Crystal record: LuSnAlC2 (P-4m2)

This crystal was derived from ScCdInC2 (P-4m2; itself a randomly generated crystal) by replacing In by Al, then replacing Sc by Lu, then replacing Cd by Sn.

Structure relaxed by PBE in the program VASP. Relaxed separately: the machine-learned potential PET-OMAD-S.

Computing times, on virtual CPUs of a shared server
Method | k-points | One run
PBE (VASP) | 10×10×7 | 72 s on 1 CPU
PET-OMAD-S | n/a | under 1 s on 1 CPU
One run is the wall time to compute the 5-atom cell from scratch, at fixed geometry with those k-points, plus any analysis of its bands, orbitals and charges, which differs between methods.

A machine-learned potential finds that this structure, once disturbed, distorts and gains at least 470 meV per atom. The density of states is a broadened average over interpolated bands, and can be 20% or more from the value at the Fermi level itself. The formation energy's elemental references include diamond-cubic C.

Method | Formation energy (eV/atom) | Volume per atom (Å³) | Density of states at E_F (states/eV per atom)
PBE | 0.771 | 17.66 | 0.49
PET-OMAD-S | 0.767 | 17.00 | n/a

It has no band gap in PBE.

At 0 K, PET-OMAD-S finds it unstable, with imaginary vibration at the zone centre (down to 63i cm⁻¹). In PBE it is unstable against its elements.

The crystal is tetragonal (P-4m2). Its primitive cell in extended XYZ format, in Å:
5
Lattice="3.9331 0 0 0 3.9331 0 0 0 5.7085" pbc="T T T"
C 0 1.967 1.673
C 1.967 0 4.035
Lu 0 0 0
Sn 0 0 2.854
Al 1.967 1.967 2.854